Relaxed structures from a DFT study of TaCl5 adsorbed on α-cristobalite SiO2(101) with 2.4 OSiMe3 and 2.4 OH per nm²

They can include metastable forms and reference structures, such as a clean host or a free molecule. Learned potentials proposed many of the starting structures, and made any amorphous part.

A slab (C12Cl5H48O64Si36Ta), relaxed in r2SCAN+rVV10 with the first 40 atoms held:
166
Lattice="12.8567 0 0 -2.0524 12.6918 0 0 0 33" pbc="T T F"
H 7.08 2.814 5
H 3.353 5.987 5
H -0.375 9.16 5
H 8.755 12.333 5
H 1.73 0.184 5.474
H 10.859 3.357 5.474
H 7.132 6.53 5.474
H 3.405 9.703 5.474
O 5.86 1.102 6.332
O 2.133 4.275 6.332
O 11.262 7.448 6.332
O 7.535 10.621 6.332
Si 6.589 2.542 6.355
Si 2.862 5.715 6.355
Si -0.866 8.888 6.355
Si 8.264 12.061 6.355
Si 2.254 0.294 6.843
O 9.267 0.518 6.773
Si 11.383 3.467 6.843
O 5.539 3.691 6.773
Si 7.656 6.64 6.843
O 1.812 6.864 6.773
Si 3.929 9.813 6.843
O 10.941 10.037 6.773
O 0 2.816 6.898
O 9.129 5.989 6.898
O 5.402 9.162 6.898
O 1.675 12.335 6.898
Si 5.232 0.017 7.345
O 2.383 1.84 7.29
Si 1.505 3.19 7.345
O 11.512 5.013 7.29
Si 10.634 6.363 7.345
O 7.785 8.186 7.29
Si 6.907 9.536 7.345
O 4.058 11.358 7.29
O 7.806 2.577 7.414
O 4.078 5.75 7.414
O 0.351 8.923 7.414
O 9.48 12.096 7.414
Si 9.107 1.725 7.832
Si 5.374 4.893 7.838
Si 1.646 8.063 7.843
O 10.412 2.674 7.864
O 6.68 5.844 7.866
O 2.951 9.019 7.869
Si 10.778 11.236 7.85
O -0.77 12.184 7.865
O 1.599 3.82 8.83
O 10.691 6.99 8.843
O 5.233 0.61 8.853
O 6.904 10.147 8.851
O 8.905 1.131 9.309
O 5.162 4.274 9.31
O 1.421 7.462 9.323
O 10.579 10.636 9.335
O 0.616 1.826 10.192
O 9.603 5.053 10.174
Si 1.196 3.329 10.313
Si 10.267 6.521 10.334
O 5.829 8.238 10.268
Si 4.886 0.191 10.369
Si 6.497 9.707 10.359
O 2.193 11.388 10.382
O 11.169 0.642 10.61
O 7.388 3.73 10.641
Si 9.659 1.179 10.732
Si 5.891 4.315 10.747
O 3.619 6.878 10.674
O -0.106 10.1 10.742
Si 2.11 7.43 10.781
Si -1.627 10.669 10.815
O 0.03 4.292 10.875
O 3.781 1.17 11.021
O 9.183 7.536 10.963
O 5.422 10.726 11.015
Si 12.638 0.905 11.233
Si 8.862 4.059 11.214
O 6.203 0.274 11.284
O 9.703 2.685 11.331
O 2.457 3.402 11.316
O 5.97 5.832 11.306
O 11.533 6.479 11.334
Si 5.094 7.193 11.262
O 7.79 9.722 11.314
Si 1.381 10.337 11.287
O 2.167 8.942 11.392
O -1.526 12.177 11.384
O 8.83 0.211 11.702
O 1.27 6.463 11.747
O 5.054 3.394 11.76
O 10.353 9.753 11.799
Si 3.694 2.535 11.9
Si -0.083 5.581 11.853
Si 9.014 8.848 11.906
Si 5.387 12.102 11.874
O 12.596 1.591 12.702
O 8.834 4.704 12.702
H 12.254 2.489 12.773
O 5.051 7.728 12.783
O 1.331 10.992 12.84
H 8.249 5.45 12.866
H 1.426 11.957 12.892
H 4.367 8.335 13.088
O -0.264 5.03 13.342
O 3.512 2.146 13.443
O 8.726 8.415 13.416
H 8.353 2.226 13.501
O 5.201 11.89 13.453
Cl -0.238 8.553 13.616
H 4.058 5.102 13.696
H 2.293 5.071 13.791
H 6.093 9.727 13.939
H 6.678 2.03 14.025
H 8.051 11.489 14.042
H 10.412 0.527 14.055
H 6.529 6.315 14.227
H 10.071 6.378 14.152
C 7.72 1.867 14.312
C 3.209 4.84 14.335
H 10.362 3.217 14.447
Cl -1.139 11.525 14.642
C 7.834 12.417 14.577
Si 8.042 0.066 14.66
Si 3.364 3.053 14.845
Cl 2.754 8.975 14.793
Si 11.977 4.998 14.886
Si 7.899 8.253 14.854
C 6.414 9.361 14.909
Ta 0.743 10.2 14.898
H 11.853 2.47 15.042
H 8.017 5.711 15.001
C 7.268 6.5 15.013
H 1.011 2.382 15.11
C 11.193 3.33 15.149
C 10.666 6.28 15.057
H 7.926 2.491 15.185
H 3.256 5.502 15.203
H 11.097 7.252 15.285
H 5.572 8.828 15.355
H 5.707 3.518 15.515
H 6.626 10.219 15.544
Cl 1.978 12.059 15.533
H 8.273 12.332 15.575
C 1.911 2.299 15.718
H 2.106 1.234 15.858
C 4.877 2.938 15.921
H 10.001 6.007 15.879
H 0.869 6.414 15.854
H 6.727 6.421 15.961
H 9.458 9.776 15.976
H 5.216 1.916 16.085
C 0.435 5.446 16.121
H 10.767 3.288 16.157
H 1.242 4.729 16.223
C 8.971 8.84 16.266
H 4.733 11.316 16.255
C 5.268 12.264 16.312
H 9.74 8.157 16.614
H 6.624 0.325 16.683
H 1.715 2.732 16.7
H 4.625 3.364 16.898
Cl 0.167 9.413 16.942
H -0.043 5.562 17.099
H 8.315 9.07 17.112
H 6.061 12.158 17.057

A slab (C12Cl5H48O64Si36Ta), relaxed in r2SCAN+rVV10 with the first 40 atoms held:
166
Lattice="12.8567 0 0 -2.0524 12.6918 0 0 0 33" pbc="T T F"
H 7.08 2.814 5
H 3.353 5.987 5
H -0.375 9.16 5
H 8.755 12.333 5
H 1.73 0.184 5.474
H 10.859 3.357 5.474
H 7.132 6.53 5.474
H 3.405 9.703 5.474
O 5.86 1.102 6.332
O 2.133 4.275 6.332
O 11.262 7.448 6.332
O 7.535 10.621 6.332
Si 6.589 2.542 6.355
Si 2.862 5.715 6.355
Si -0.866 8.888 6.355
Si 8.264 12.061 6.355
Si 2.254 0.294 6.843
O 9.267 0.518 6.773
Si 11.383 3.467 6.843
O 5.539 3.691 6.773
Si 7.656 6.64 6.843
O 1.812 6.864 6.773
Si 3.929 9.813 6.843
O 10.941 10.037 6.773
O 0 2.816 6.898
O 9.129 5.989 6.898
O 5.402 9.162 6.898
O 1.675 12.335 6.898
Si 5.232 0.017 7.345
O 2.383 1.84 7.29
Si 1.505 3.19 7.345
O 11.512 5.013 7.29
Si 10.634 6.363 7.345
O 7.785 8.186 7.29
Si 6.907 9.536 7.345
O 4.058 11.358 7.29
O 7.806 2.577 7.414
O 4.078 5.75 7.414
O 0.351 8.923 7.414
O 9.48 12.096 7.414
Si 9.107 1.725 7.831
Si 5.375 4.893 7.839
Si 1.647 8.063 7.845
O 10.412 2.674 7.864
O 6.681 5.845 7.865
O 2.951 9.02 7.869
Si 10.777 11.235 7.851
O -0.771 12.184 7.865
O 1.589 3.82 8.831
O 10.694 6.991 8.841
O 6.898 10.157 8.845
O 5.24 0.607 8.855
O 8.902 1.133 9.308
O 5.169 4.272 9.311
O 1.428 7.464 9.326
O 10.575 10.635 9.336
O 0.61 1.832 10.206
O 9.605 5.053 10.173
Si 1.19 3.336 10.319
Si 10.266 6.522 10.331
O 5.827 8.24 10.255
Si 6.489 9.711 10.348
Si 4.883 0.19 10.371
O 2.178 11.393 10.376
O 11.165 0.638 10.61
Si 9.655 1.177 10.732
O 7.394 3.732 10.655
O 3.62 6.886 10.694
O -0.116 10.094 10.746
Si 5.896 4.318 10.75
Si 2.11 7.438 10.789
Si -1.635 10.665 10.818
O 0.03 4.301 10.891
O 9.175 7.537 10.949
O 3.779 1.178 11.012
O 5.412 10.724 11.008
Si 12.632 0.902 11.239
Si 8.871 4.061 11.22
O 6.191 0.263 11.302
O 9.706 2.682 11.334
O 2.46 3.411 11.311
O 5.974 5.837 11.302
O 11.528 6.488 11.336
Si 5.102 7.2 11.262
O 7.788 9.735 11.294
Si 1.372 10.343 11.287
O 2.163 8.952 11.395
O -1.531 12.174 11.386
O 8.823 0.21 11.699
O 5.056 3.398 11.762
O 1.264 6.477 11.755
O 10.343 9.749 11.802
Si 3.694 2.541 11.895
Si -0.088 5.595 11.864
Si 8.999 8.849 11.891
Si 5.384 12.094 11.877
O 12.582 1.578 12.712
O 8.861 4.708 12.708
H 12.232 2.473 12.786
O 5.085 7.743 12.781
O 1.321 11.005 12.836
H 8.33 5.496 12.857
H 1.379 11.973 12.878
H 4.421 8.375 13.079
O 3.506 2.148 13.437
O -0.276 5.06 13.358
O 8.675 8.401 13.388
H 8.469 2.186 13.532
O 5.223 11.863 13.457
H 4.062 5.106 13.663
Cl -0.256 8.564 13.655
H 2.3 5.074 13.798
H 10.438 0.357 13.969
H 6.771 2.017 13.981
H 6.101 9.762 14.069
H 8.059 11.339 14.222
C 7.796 1.836 14.313
C 3.228 4.846 14.323
H 6.549 6.301 14.335
H 10.149 6.505 14.252
H 10.377 3.233 14.489
C 7.855 12.34 14.608
Si 8.074 0.028 14.668
Cl -1.119 11.548 14.67
Si 3.399 3.062 14.838
Cl 2.764 8.988 14.762
Si 12.004 5.008 14.916
Si 7.929 8.248 14.87
Ta 0.762 10.218 14.904
H 11.882 2.477 15.032
H 8.09 5.7 14.993
C 6.392 9.286 15.002
C 7.34 6.484 15.068
H 1.049 2.405 15.201
H 7.971 2.454 15.197
C 11.225 3.336 15.171
H 3.294 5.513 15.186
C 10.712 6.301 15.16
H 5.554 8.665 15.323
H 5.764 3.523 15.423
H 11.168 7.231 15.493
Cl 2.011 12.072 15.521
H 8.304 12.404 15.604
H 10.089 9.129 15.725
H 6.528 10.065 15.748
C 1.977 2.313 15.765
H 2.17 1.247 15.893
C 4.945 2.954 15.865
H 10.015 5.982 15.937
H 0.917 6.407 15.866
H 5.284 1.932 16.031
C 0.491 5.434 16.128
H 6.871 6.395 16.054
H 10.827 3.277 16.189
H 1.301 4.717 16.208
C 9.13 8.863 16.171
H 4.724 11.31 16.263
C 5.279 12.247 16.317
H 8.729 9.763 16.643
H 6.648 0.324 16.68
H 1.83 2.744 16.756
H 4.729 3.396 16.843
H 9.321 8.132 16.958
Cl 0.221 9.443 16.962
H 0.03 5.537 17.116
H 6.066 12.13 17.067

A slab (C12Cl5H48O64Si36Ta), relaxed in r2SCAN+rVV10 with the first 40 atoms held:
166
Lattice="12.8567 0 0 -2.0524 12.6918 0 0 0 33" pbc="T T F"
H 7.08 2.814 5
H 3.353 5.987 5
H -0.375 9.16 5
H 8.755 12.333 5
H 1.73 0.184 5.474
H 10.859 3.357 5.474
H 7.132 6.53 5.474
H 3.405 9.703 5.474
O 5.86 1.102 6.332
O 2.133 4.275 6.332
O 11.262 7.448 6.332
O 7.535 10.621 6.332
Si 6.589 2.542 6.355
Si 2.862 5.715 6.355
Si -0.866 8.888 6.355
Si 8.264 12.061 6.355
Si 2.254 0.294 6.843
O 9.267 0.518 6.773
Si 11.383 3.467 6.843
O 5.539 3.691 6.773
Si 7.656 6.64 6.843
O 1.812 6.864 6.773
Si 3.929 9.813 6.843
O 10.941 10.037 6.773
O 0 2.816 6.898
O 9.129 5.989 6.898
O 5.402 9.162 6.898
O 1.675 12.335 6.898
Si 5.232 0.017 7.345
O 2.383 1.84 7.29
Si 1.505 3.19 7.345
O 11.512 5.013 7.29
Si 10.634 6.363 7.345
O 7.785 8.186 7.29
Si 6.907 9.536 7.345
O 4.058 11.358 7.29
O 7.806 2.577 7.414
O 4.078 5.75 7.414
O 0.351 8.923 7.414
O 9.48 12.096 7.414
Si 9.102 1.721 7.842
Si 1.65 8.07 7.831
Si 10.779 11.238 7.845
O 10.411 2.669 7.866
Si 5.376 4.888 7.856
O 6.68 5.844 7.866
O 2.957 9.018 7.865
O -0.773 12.192 7.865
O 5.286 0.657 8.83
O 1.514 3.812 8.845
O 10.668 6.976 8.839
O 6.939 10.144 8.849
O 8.879 1.133 9.325
O 5.188 4.291 9.348
O 1.432 7.469 9.304
O 10.594 10.638 9.33
O 2.195 11.391 10.188
Si 4.874 0.186 10.318
O 0.478 1.87 10.251
Si 1.108 3.356 10.343
O 9.6 5.044 10.265
Si 10.258 6.519 10.332
O 5.95 8.204 10.303
Si 6.562 9.699 10.357
O 3.675 6.933 10.612
O 11.089 0.575 10.651
Si 2.173 7.5 10.732
O -0.051 10.128 10.721
Si 9.592 1.161 10.772
O 7.354 3.743 10.783
Si 5.841 4.304 10.832
Si -1.568 10.666 10.789
O 3.757 1.183 10.92
O 9.152 7.534 10.925
O 0.009 4.35 10.995
O 5.45 10.693 10.981
Si 1.454 10.408 11.241
O 6.157 0.221 11.294
Si 12.555 0.871 11.26
O 2.397 3.395 11.307
Si 8.851 4.057 11.315
O 11.555 6.581 11.286
Si 5.12 7.218 11.284
O 2.251 9.005 11.326
O 7.859 9.771 11.316
O 9.668 2.661 11.379
O 5.9 5.812 11.425
O -1.537 12.175 11.385
O 1.322 6.556 11.709
O 8.75 0.223 11.77
O 4.959 3.37 11.812
O 10.445 9.705 11.765
Si 3.604 2.486 11.874
Si -0.056 5.725 11.856
Si 9.076 8.851 11.858
Si 5.341 12.044 11.87
O 1.518 11.036 12.734
O 12.488 1.484 12.761
O 8.877 4.667 12.816
O 4.998 7.829 12.782
H 12.059 2.337 12.882
H 4.616 8.706 12.885
H 1.001 11.827 12.915
H 8.519 5.546 12.972
O 3.291 2.001 13.368
O -0.232 5.444 13.427
O 8.836 8.384 13.378
O 5.123 11.665 13.415
H 0.426 8.553 13.455
H 7.344 2.045 13.638
H 8.815 11.473 13.804
H 5.623 1.713 13.866
H -1.264 8.278 13.881
H -0.802 12.416 13.972
H 2.593 6.708 14.125
H 0.91 3.537 14.2
C -0.238 8.191 14.243
C 6.603 1.629 14.329
H 10.383 10.802 14.266
H 6.24 9.802 14.509
C 9.34 10.903 14.576
Si 0.201 6.437 14.706
Si 2.498 1.708 14.797
Si 8.623 9.203 14.818
C -0.174 12.645 14.836
Si 5.026 12.588 14.804
H 0.611 11.893 14.927
H 9.474 0.473 15.002
C 2.041 6.358 15.001
C 1.074 2.877 15.051
Cl 5.672 5.261 15.051
H 6.421 8.153 15.096
H -0.117 8.869 15.093
H 0.147 2.328 15.227
H 6.613 2.266 15.216
H 2.396 5.355 15.242
C 6.803 9.171 15.199
H 2.828 11.619 15.393
H 9.323 11.495 15.493
C 8.72 0.041 15.665
H -0.817 12.54 15.715
H 2.309 7.009 15.839
H 1.263 3.505 15.923
H 11.026 5.798 15.925
C 3.803 11.687 15.878
H 10.626 8.375 16.027
H 4.158 10.666 16.043
H 4.567 1.325 16.146
H 4.064 3.019 16.133
H 7.049 11.789 16.05
C 3.707 1.989 16.177
C -0.769 5.83 16.168
H 9.266 7.272 16.238
C 9.547 8.324 16.168
H 6.6 9.509 16.218
Cl 8.506 4.508 16.417
H 8.6 0.726 16.51
H -0.467 4.822 16.456
H 3.676 12.156 16.856
H -0.643 6.483 17.035
H 3.21 1.861 17.143
H 9.314 8.791 17.128
Ta 6.373 4.989 17.188
Cl 4.213 5.366 17.957
Cl 6.383 2.994 18.29
Cl 7.114 6.819 18.287

A slab (C12H48O64Si36), relaxed in r2SCAN+rVV10 with the first 40 atoms held:
160
Lattice="12.8567 0 0 -2.0524 12.6918 0 0 0 29" pbc="T T F"
H 7.08 2.814 5
H 3.353 5.987 5
H -0.375 9.16 5
H 8.755 12.333 5
H 1.73 0.184 5.474
H 10.859 3.357 5.474
H 7.132 6.53 5.474
H 3.405 9.703 5.474
O 5.86 1.102 6.332
O 2.133 4.275 6.332
O 11.262 7.448 6.332
O 7.535 10.621 6.332
Si 6.589 2.542 6.355
Si 2.862 5.715 6.355
Si -0.866 8.888 6.355
Si 8.264 12.061 6.355
Si 2.254 0.294 6.843
O 9.267 0.518 6.773
Si 11.383 3.467 6.843
O 5.539 3.691 6.773
Si 7.656 6.64 6.843
O 1.812 6.864 6.773
Si 3.929 9.813 6.843
O 10.941 10.037 6.773
O 0 2.816 6.898
O 9.129 5.989 6.898
O 5.402 9.162 6.898
O 1.675 12.335 6.898
Si 5.232 0.017 7.345
O 2.383 1.84 7.29
Si 1.505 3.19 7.345
O 11.512 5.013 7.29
Si 10.634 6.363 7.345
O 7.785 8.186 7.29
Si 6.907 9.536 7.345
O 4.058 11.358 7.29
O 7.806 2.577 7.414
O 4.078 5.75 7.414
O 0.351 8.923 7.414
O 9.48 12.096 7.414
Si 9.104 1.721 7.838
Si 5.376 4.891 7.847
Si 1.648 8.07 7.836
O 10.41 2.671 7.866
O 6.682 5.844 7.866
O 2.958 9.015 7.865
Si 10.778 11.235 7.854
O -0.774 12.19 7.865
O 5.285 0.63 8.839
O 10.676 6.991 8.833
O 6.95 10.154 8.841
O 1.517 3.801 8.852
O 8.884 1.129 9.319
O 5.176 4.296 9.333
O 1.414 7.489 9.318
O 10.587 10.641 9.345
O 5.898 8.214 10.242
O 2.116 11.399 10.228
Si 4.839 0.177 10.322
O 0.476 1.887 10.295
O 9.616 5.066 10.252
Si 10.258 6.55 10.326
Si 6.517 9.704 10.33
Si 1.119 3.367 10.36
O 3.636 6.944 10.619
O 11.084 0.584 10.683
O 7.369 3.78 10.73
Si 9.583 1.162 10.771
Si 5.855 4.328 10.8
Si 2.14 7.525 10.755
O -0.112 10.096 10.791
Si -1.619 10.675 10.828
O 3.732 1.207 10.886
O 9.151 7.572 10.904
O 5.394 10.711 10.908
O 0.021 4.37 11.002
O 6.102 0.21 11.324
Si 12.549 0.887 11.301
O 2.413 3.418 11.324
Si 8.86 4.072 11.284
O 11.546 6.599 11.294
Si 5.095 7.233 11.25
O 7.774 9.761 11.335
Si 1.391 10.419 11.299
O 9.656 2.667 11.365
O 5.891 5.836 11.393
O 2.208 9.024 11.368
O -1.551 12.187 11.402
O 8.711 0.227 11.745
O 1.3 6.58 11.744
Si 3.64 2.503 11.847
O 4.999 3.376 11.778
O 10.346 9.761 11.814
Si 5.311 12.032 11.842
Si -0.071 5.736 11.869
Si 9.005 8.862 11.875
O 4.997 7.859 12.742
O 12.475 1.491 12.805
O 8.873 4.678 12.789
H 4.628 8.742 12.849
O 1.437 11.059 12.789
H 12.092 2.365 12.927
H 8.515 5.56 12.931
H 1.088 11.947 12.917
H -0.049 8.494 13.307
O 3.403 1.991 13.352
O -0.274 5.434 13.438
O 8.723 8.342 13.361
O 5.138 11.6 13.38
H 7.707 2.018 13.732
H 11.184 8.191 13.91
H 5.997 1.649 13.96
H 4.019 4.939 14.184
C -0.618 8.167 14.181
H 2.372 6.947 14.279
H 9.871 0.03 14.398
C 6.984 1.566 14.417
H 1.015 3.696 14.37
H 6.3 9.703 14.556
H 5.349 3.906 14.703
Si -0.03 6.487 14.72
Si 5.389 12.487 14.775
Si 3.227 2.674 14.864
C 4.316 4.187 14.92
H 7.547 5.907 15.01
H 5.828 8.068 15.001
Si 8.287 8.265 14.957
H -0.449 8.913 14.962
H 0.86 2.091 15.081
C 1.424 3.026 15.127
C 1.775 6.639 15.14
H 9.306 5.998 15.166
C 6.546 8.863 15.206
C 7.191 12.435 15.246
H 6.99 2.167 15.331
H 2.191 5.712 15.532
C 8.369 6.474 15.455
H 9.688 10.254 15.458
H 7.512 11.453 15.591
H 3.276 11.64 15.72
H 4.296 4.664 15.904
H 11.2 5 15.85
H 1.891 7.406 15.912
H 3.254 0.469 15.977
C 9.466 9.308 15.959
H 9.437 0.457 16.052
H 4.831 1.249 16.126
C 3.758 1.426 16.133
H 1.252 3.476 16.108
H 10.413 8.8 16.137
C 4.311 11.688 16.062
C 11.895 5.775 16.175
H 6.418 9.184 16.242
H 4.646 10.667 16.249
H 8.272 6.378 16.541
H 11.321 6.535 16.709
H -0.273 5.321 16.89
H 9.024 9.542 16.931
H 4.331 12.23 17.011
H 3.484 1.78 17.131
